Relaxed surfaces of Bi4GeTe6S (P-3m1)

Miller indices refer to the conventional cell with roughly a = 4.4 Å, c = 24.8 Å. A slab's termination, or an adsorbate's site, needn't be the most stable one. Unless it was free, the lattice is the bulk crystal's, which may come from another functional.

A (0001) slab (8 Bi, 2 Ge, 2 S and 12 Te atoms), relaxed in RPBE:
24
Lattice="4.2335 0 0 0 7.3327 0 0 0 37.5986" pbc="T T F"
Ge 0 7.207 4.154
Te 2.117 1.266 5.412
Te 0 4.822 5.466
Bi 2.117 6.061 7.471
Bi 0 2.383 7.939
Te 0 7.225 9.483
Te 2.117 3.757 9.56
Te 2.117 1.224 15.149
Te 0 4.891 15.15
Bi 0 2.447 16.979
Bi 2.117 6.114 16.981
S 0 -0.001 18.799
S 2.117 3.667 18.8
Bi 2.117 1.219 20.62
Bi 0 4.885 20.618
Te 0 2.442 22.45
Te 2.117 6.109 22.449
Te 0 7.242 28.038
Te 2.117 3.774 28.115
Bi 2.117 1.283 29.66
Bi 0 4.939 30.128
Te 2.117 6.177 32.132
Te 0 2.4 32.187
Ge 2.117 3.792 33.445

A (0001) slab with H added as an adsorbate (16 Bi, 4 Ge, 1 H, 4 S and 24 Te atoms, net moment 1 μB), relaxed in RPBE with the first 42 atoms held:
49
Lattice="4.2335 7.3327 0 -4.2335 7.3327 0 0 0 37.5986" pbc="T T F"
Ge 0 7.207 2.904
Ge 0 14.54 2.904
Te 0 4.822 4.216
Te -2.117 8.599 4.162
Te 2.117 8.599 4.162
Te 0 12.155 4.216
Bi -2.117 6.061 6.221
Bi 2.117 6.061 6.221
Bi 0 2.383 6.689
Bi 0 9.716 6.689
Te 0 7.225 8.233
Te 0 14.558 8.233
Te -2.117 3.757 8.31
Te 2.117 3.757 8.31
Te 0 4.891 13.9
Te -2.117 8.557 13.899
Te 2.117 8.557 13.899
Te 0 12.223 13.9
Bi 0 2.447 15.729
Bi -2.117 6.114 15.731
Bi 2.117 6.114 15.731
Bi 0 9.78 15.729
S 0 -0.001 17.549
S -2.117 3.667 17.55
S 2.117 3.667 17.55
S 0 7.332 17.549
Bi 0 4.885 19.368
Bi -2.117 8.552 19.37
Bi 2.117 8.552 19.37
Bi 0 12.218 19.368
Te 0 2.442 21.2
Te -2.117 6.109 21.199
Te 2.117 6.109 21.199
Te 0 9.775 21.2
Te 0 7.242 26.788
Te 0 14.574 26.788
Te -2.117 3.774 26.865
Te 2.117 3.774 26.865
Bi -2.117 8.616 28.41
Bi 2.117 8.616 28.41
Bi 0 4.939 28.878
Bi 0 12.271 28.878
Te 0.052 2.418 30.885
Te 2.124 6.188 30.888
Te -0.042 9.72 30.921
Ge 2.122 3.798 32.199
Ge 2.053 10.084 32.724
Te -2.526 5.389 33.11
H -1.458 5.3 34.407

A (0001) slab (16 Bi, 4 Ge, 4 S and 24 Te atoms), relaxed in RPBE with the first 42 atoms held:
48
Lattice="4.2335 7.3327 0 -4.2335 7.3327 0 0 0 37.5986" pbc="T T F"
Ge 0 7.207 2.904
Ge 0 14.54 2.904
Te 0 4.822 4.216
Te -2.117 8.599 4.162
Te 2.117 8.599 4.162
Te 0 12.155 4.216
Bi -2.117 6.061 6.221
Bi 2.117 6.061 6.221
Bi 0 2.383 6.689
Bi 0 9.716 6.689
Te 0 7.225 8.233
Te 0 14.558 8.233
Te -2.117 3.757 8.31
Te 2.117 3.757 8.31
Te 0 4.891 13.9
Te -2.117 8.557 13.899
Te 2.117 8.557 13.899
Te 0 12.223 13.9
Bi 0 2.447 15.729
Bi -2.117 6.114 15.731
Bi 2.117 6.114 15.731
Bi 0 9.78 15.729
S 0 -0.001 17.549
S -2.117 3.667 17.55
S 2.117 3.667 17.55
S 0 7.332 17.549
Bi 0 4.885 19.368
Bi -2.117 8.552 19.37
Bi 2.117 8.552 19.37
Bi 0 12.218 19.368
Te 0 2.442 21.2
Te -2.117 6.109 21.199
Te 2.117 6.109 21.199
Te 0 9.775 21.2
Te 0 7.242 26.788
Te 0 14.574 26.788
Te -2.117 3.774 26.865
Te 2.117 3.774 26.865
Bi -2.117 8.616 28.41
Bi 2.117 8.616 28.41
Bi 0 4.939 28.878
Bi 0 12.271 28.878
Te -0.005 2.393 30.918
Te -2.117 6.194 30.879
Te 2.117 6.181 30.887
Te 0.005 9.726 30.918
Ge -2.117 3.799 32.146
Ge 2.117 3.783 32.146

A (0001) slab with N added as an adsorbate (16 Bi, 4 Ge, 1 N, 4 S and 24 Te atoms, net moment 1 μB), relaxed in RPBE with the first 42 atoms held:
49
Lattice="4.2335 7.3327 0 -4.2335 7.3327 0 0 0 37.5986" pbc="T T F"
Ge 0 7.207 2.904
Ge 0 14.54 2.904
Te 0 4.822 4.216
Te -2.117 8.599 4.162
Te 2.117 8.599 4.162
Te 0 12.155 4.216
Bi -2.117 6.061 6.221
Bi 2.117 6.061 6.221
Bi 0 2.383 6.689
Bi 0 9.716 6.689
Te 0 7.225 8.233
Te 0 14.558 8.233
Te -2.117 3.757 8.31
Te 2.117 3.757 8.31
Te 0 4.891 13.9
Te -2.117 8.557 13.899
Te 2.117 8.557 13.899
Te 0 12.223 13.9
Bi 0 2.447 15.729
Bi -2.117 6.114 15.731
Bi 2.117 6.114 15.731
Bi 0 9.78 15.729
S 0 -0.001 17.549
S -2.117 3.667 17.55
S 2.117 3.667 17.55
S 0 7.332 17.549
Bi 0 4.885 19.368
Bi -2.117 8.552 19.37
Bi 2.117 8.552 19.37
Bi 0 12.218 19.368
Te 0 2.442 21.2
Te -2.117 6.109 21.199
Te 2.117 6.109 21.199
Te 0 9.775 21.2
Te 0 7.242 26.788
Te 0 14.574 26.788
Te -2.117 3.774 26.865
Te 2.117 3.774 26.865
Bi -2.117 8.616 28.41
Bi 2.117 8.616 28.41
Bi 0 4.939 28.878
Bi 0 12.271 28.878
N -2.114 5.853 29.813
Te 2.116 6.212 30.95
Te -0.008 2.441 30.977
Te 0.013 9.777 30.98
Te -2.103 5.933 31.814
Ge 2.117 3.827 32.232
Ge 2.12 10.617 32.62

A (0001) slab with N added as an adsorbate (16 Bi, 4 Ge, 1 N, 4 S and 24 Te atoms), relaxed in RPBE with the first 42 atoms held:
49
Lattice="4.2335 7.3327 0 -4.2335 7.3327 0 0 0 37.5986" pbc="T T F"
Ge 0 7.207 2.904
Ge 0 14.54 2.904
Te 0 4.822 4.216
Te -2.117 8.599 4.162
Te 2.117 8.599 4.162
Te 0 12.155 4.216
Bi -2.117 6.061 6.221
Bi 2.117 6.061 6.221
Bi 0 2.383 6.689
Bi 0 9.716 6.689
Te 0 7.225 8.233
Te 0 14.558 8.233
Te -2.117 3.757 8.31
Te 2.117 3.757 8.31
Te 0 4.891 13.9
Te -2.117 8.557 13.899
Te 2.117 8.557 13.899
Te 0 12.223 13.9
Bi 0 2.447 15.729
Bi -2.117 6.114 15.731
Bi 2.117 6.114 15.731
Bi 0 9.78 15.729
S 0 -0.001 17.549
S -2.117 3.667 17.55
S 2.117 3.667 17.55
S 0 7.332 17.549
Bi 0 4.885 19.368
Bi -2.117 8.552 19.37
Bi 2.117 8.552 19.37
Bi 0 12.218 19.368
Te 0 2.442 21.2
Te -2.117 6.109 21.199
Te 2.117 6.109 21.199
Te 0 9.775 21.2
Te 0 7.242 26.788
Te 0 14.574 26.788
Te -2.117 3.774 26.865
Te 2.117 3.774 26.865
Bi -2.117 8.616 28.41
Bi 2.117 8.616 28.41
Bi 0 4.939 28.878
Bi 0 12.271 28.878
N 0.001 2.692 29.625
Te -2.108 6.069 30.962
Te 2.108 6.069 30.962
Te 0 9.726 31.017
Te 0.001 2.474 31.615
Ge -1.877 11.207 32.501
Ge 1.879 11.206 32.501

A (0001) slab (8 Bi, 2 Ge, 2 S and 12 Te atoms), relaxed in r2SCAN+D4:
24
Lattice="4.3075 0 0 0 7.4607 0 0 0 38.7369" pbc="T T F"
Ge 0 7.327 7.608
Te 2.154 1.217 8.839
Te 0 4.957 8.865
Bi 2.154 6.136 10.824
Bi 0 2.397 11.196
Te 0 7.371 12.715
Te 2.154 3.751 12.775
Te 2.154 1.237 15.9
Te 0 4.971 15.911
Bi 0 2.479 17.651
Bi 2.154 6.219 17.662
S 2.154 3.734 19.366
S 0 7.457 19.371
Bi 2.154 1.251 21.086
Bi 0 4.973 21.075
Te 0 2.494 22.837
Te 2.154 6.22 22.826
Te 2.154 3.82 26.022
Te 0 7.44 25.962
Bi 2.154 1.333 27.541
Bi 0 5.055 27.913
Te 0 2.514 29.898
Te 2.154 6.234 29.871
Ge 2.154 3.864 31.129

A (0001) slab (8 Bi, 2 Ge, 2 S and 12 Te atoms), relaxed in RPBE:
24
Lattice="4.3075 0 0 0 7.4607 0 0 0 38.7369" pbc="T T F"
Ge 0 7.327 4.972
Te 2.154 1.243 6.222
Te 0 4.935 6.264
Bi 2.154 6.154 8.256
Bi 0 2.411 8.694
Te 0 7.359 10.219
Te 2.154 3.786 10.294
Te 2.154 1.244 15.78
Te 0 4.975 15.781
Bi 0 2.49 17.578
Bi 2.154 6.221 17.579
S 2.154 3.731 19.369
S 0 7.46 19.368
Bi 2.154 1.241 21.159
Bi 0 4.97 21.157
Te 0 2.486 22.957
Te 2.154 6.216 22.956
Te 0 7.405 28.442
Te 2.154 3.832 28.518
Bi 2.154 1.319 30.043
Bi 0 5.037 30.481
Te 0 2.488 32.515
Te 2.154 6.256 32.473
Ge 2.154 3.864 33.765

A (0001) slab (16 Bi, 4 Ge, 4 S and 24 Te atoms), relaxed in RPBE with the first 42 atoms held:
48
Lattice="4.3075 7.4607 0 -4.3075 7.4607 0 0 0 38.7369" pbc="T T F"
Ge 0 7.327 3.722
Ge 0 14.788 3.722
Te 0 4.935 5.014
Te -2.154 8.704 4.972
Te 2.154 8.704 4.972
Te 0 12.396 5.014
Bi -2.154 6.154 7.006
Bi 2.154 6.154 7.006
Bi 0 2.411 7.444
Bi 0 9.872 7.444
Te -2.154 3.786 9.044
Te 2.154 3.786 9.044
Te 0 7.359 8.969
Te 0 14.82 8.969
Te 0 4.975 14.531
Te -2.154 8.705 14.53
Te 2.154 8.705 14.53
Te 0 12.436 14.531
Bi 0 2.49 16.328
Bi -2.154 6.221 16.329
Bi 2.154 6.221 16.329
Bi 0 9.95 16.328
S 0 -0.001 18.118
S -2.154 3.731 18.119
S 2.154 3.731 18.119
S 0 7.46 18.118
Bi 0 4.97 19.907
Bi -2.154 8.701 19.909
Bi 2.154 8.701 19.909
Bi 0 12.431 19.907
Te 0 2.486 21.707
Te -2.154 6.216 21.706
Te 2.154 6.216 21.706
Te 0 9.947 21.707
Te 0 7.405 27.192
Te 0 14.866 27.192
Te -2.154 3.832 27.268
Te 2.154 3.832 27.268
Bi -2.154 8.78 28.793
Bi 2.154 8.78 28.793
Bi 0 5.037 29.231
Bi 0 12.498 29.231
Te -2.154 6.262 31.232
Te 2.154 6.26 31.233
Te -0.001 2.475 31.252
Te 0.001 9.936 31.252
Ge -2.154 3.857 32.473
Ge 2.154 3.855 32.473

A (0001) slab with N added as an adsorbate (16 Bi, 4 Ge, 1 N, 4 S and 24 Te atoms, net moment 1 μB), relaxed in RPBE with the first 42 atoms held:
49
Lattice="4.3075 7.4607 0 -4.3075 7.4607 0 0 0 38.7369" pbc="T T F"
Ge 0 7.327 3.722
Ge 0 14.788 3.722
Te 0 4.935 5.014
Te -2.154 8.704 4.972
Te 2.154 8.704 4.972
Te 0 12.396 5.014
Bi -2.154 6.154 7.006
Bi 2.154 6.154 7.006
Bi 0 2.411 7.444
Bi 0 9.872 7.444
Te -2.154 3.786 9.044
Te 2.154 3.786 9.044
Te 0 7.359 8.969
Te 0 14.82 8.969
Te 0 4.975 14.531
Te -2.154 8.705 14.53
Te 2.154 8.705 14.53
Te 0 12.436 14.531
Bi 0 2.49 16.328
Bi -2.154 6.221 16.329
Bi 2.154 6.221 16.329
Bi 0 9.95 16.328
S 0 -0.001 18.118
S -2.154 3.731 18.119
S 2.154 3.731 18.119
S 0 7.46 18.118
Bi 0 4.97 19.907
Bi -2.154 8.701 19.909
Bi 2.154 8.701 19.909
Bi 0 12.431 19.907
Te 0 2.486 21.707
Te -2.154 6.216 21.706
Te 2.154 6.216 21.706
Te 0 9.947 21.707
Te 0 7.405 27.192
Te 0 14.866 27.192
Te -2.154 3.832 27.268
Te 2.154 3.832 27.268
Bi -2.154 8.78 28.793
Bi 2.154 8.78 28.793
Bi 0 5.037 29.231
Bi 0 12.498 29.231
N -2.15 5.961 30.159
Te -0.017 2.528 31.319
Te 2.153 6.289 31.29
Te 0.02 9.992 31.32
Te -2.14 6.027 32.157
Ge 2.154 3.9 32.557
Ge 2.156 10.829 32.941

A (0001) slab with N added as an adsorbate (16 Bi, 4 Ge, 1 N, 4 S and 24 Te atoms, net moment 1 μB), relaxed in RPBE with the first 42 atoms held:
49
Lattice="4.3075 7.4607 0 -4.3075 7.4607 0 0 0 38.7369" pbc="T T F"
Ge 0 7.327 3.722
Ge 0 14.788 3.722
Te 0 4.935 5.014
Te -2.154 8.704 4.972
Te 2.154 8.704 4.972
Te 0 12.396 5.014
Bi -2.154 6.154 7.006
Bi 2.154 6.154 7.006
Bi 0 2.411 7.444
Bi 0 9.872 7.444
Te -2.154 3.786 9.044
Te 2.154 3.786 9.044
Te 0 7.359 8.969
Te 0 14.82 8.969
Te 0 4.975 14.531
Te -2.154 8.705 14.53
Te 2.154 8.705 14.53
Te 0 12.436 14.531
Bi 0 2.49 16.328
Bi -2.154 6.221 16.329
Bi 2.154 6.221 16.329
Bi 0 9.95 16.328
S 0 -0.001 18.118
S -2.154 3.731 18.119
S 2.154 3.731 18.119
S 0 7.46 18.118
Bi 0 4.97 19.907
Bi -2.154 8.701 19.909
Bi 2.154 8.701 19.909
Bi 0 12.431 19.907
Te 0 2.486 21.707
Te -2.154 6.216 21.706
Te 2.154 6.216 21.706
Te 0 9.947 21.707
Te 0 7.405 27.192
Te 0 14.866 27.192
Te -2.154 3.832 27.268
Te 2.154 3.832 27.268
Bi -2.154 8.78 28.793
Bi 2.154 8.78 28.793
Bi 0 5.037 29.231
Bi 0 12.498 29.231
N 0.013 2.747 29.97
Te -2.124 6.165 31.308
Te 2.126 6.17 31.305
Te -0.003 9.974 31.401
Te 0.01 2.547 31.962
Ge -1.943 11.436 32.844
Ge 1.953 11.424 32.837

A (0001) slab (8 Bi, 2 Ge, 2 S and 12 Te atoms), relaxed in r2SCAN+rVV10:
24
Lattice="4.3019 0 0 0 7.4511 0 0 0 38.5727" pbc="T T F"
Ge 0 7.335 7.596
Te 2.151 1.235 8.822
Te 0 4.962 8.845
Bi 2.151 6.146 10.805
Bi 0 2.416 11.16
Te 2.151 3.765 12.749
Te 0 7.381 12.689
Te 2.151 1.235 15.816
Te 0 4.969 15.833
Bi 0 2.475 17.571
Bi 2.151 6.214 17.587
S 2.151 3.727 19.283
S 0 7.45 19.29
Bi 2.151 1.251 21.001
Bi 0 4.963 20.986
Te 2.151 6.208 22.74
Te 0 2.491 22.757
Te 0 7.411 25.824
Te 2.151 3.796 25.884
Bi 2.151 1.309 27.413
Bi 0 5.031 27.768
Te 2.151 6.214 29.728
Te 0 2.49 29.751
Ge 2.151 3.842 30.977

A (0001) slab (8 Bi, 2 Ge, 2 S and 12 Te atoms), relaxed in RPBE:
24
Lattice="4.3019 0 0 0 7.4511 0 0 0 38.5727" pbc="T T F"
Ge 0 7.364 4.85
Te 2.151 1.291 6.1
Te 0 4.973 6.144
Bi 2.151 6.194 8.137
Bi 0 2.456 8.577
Te 0 7.396 10.103
Te 2.151 3.831 10.179
Te 2.151 1.243 15.693
Te 0 4.968 15.694
Bi 0 2.486 17.494
Bi 2.151 6.213 17.495
S 0 0 19.286
S 2.151 3.726 19.287
Bi 2.151 1.239 21.079
Bi 0 4.964 21.078
Te 0 2.483 22.88
Te 2.151 6.208 22.879
Te 0 7.346 28.394
Te 2.151 3.781 28.469
Bi 2.151 1.27 29.996
Bi 0 4.983 30.436
Te 2.151 6.204 32.429
Te 0 2.435 32.473
Ge 2.151 3.813 33.723

A (0001) slab (16 Bi, 4 Ge, 4 S and 24 Te atoms), relaxed in RPBE with the first 42 atoms held:
48
Lattice="4.3019 7.4511 0 -4.3019 7.4511 0 0 0 38.5727" pbc="T T F"
Ge 0 7.364 3.6
Ge 0 14.815 3.6
Te -2.151 8.742 4.85
Te 2.151 8.742 4.85
Te 0 4.973 4.894
Te 0 12.424 4.894
Bi -2.151 6.194 6.887
Bi 2.151 6.194 6.887
Bi 0 2.456 7.327
Bi 0 9.907 7.327
Te -2.151 3.831 8.929
Te 2.151 3.831 8.929
Te 0 7.396 8.853
Te 0 14.847 8.853
Te 0 4.968 14.444
Te -2.151 8.694 14.443
Te 2.151 8.694 14.443
Te 0 12.419 14.444
Bi 0 2.486 16.244
Bi -2.151 6.213 16.245
Bi 2.151 6.213 16.245
Bi 0 9.937 16.244
S 0 0 18.036
S -2.151 3.726 18.037
S 2.151 3.726 18.037
S 0 7.451 18.036
Bi 0 4.964 19.828
Bi -2.151 8.69 19.829
Bi 2.151 8.69 19.829
Bi 0 12.415 19.828
Te 0 2.483 21.63
Te -2.151 6.208 21.629
Te 2.151 6.208 21.629
Te 0 9.934 21.63
Te 0 7.346 27.144
Te 0 14.797 27.144
Te -2.151 3.781 27.219
Te 2.151 3.781 27.219
Bi -2.151 8.721 28.746
Bi 2.151 8.721 28.746
Bi 0 4.983 29.186
Bi 0 12.434 29.186
Te -0.001 2.422 31.209
Te -2.151 6.209 31.187
Te 2.151 6.208 31.189
Te 0.001 9.873 31.209
Ge -2.151 3.805 32.43
Ge 2.151 3.803 32.43
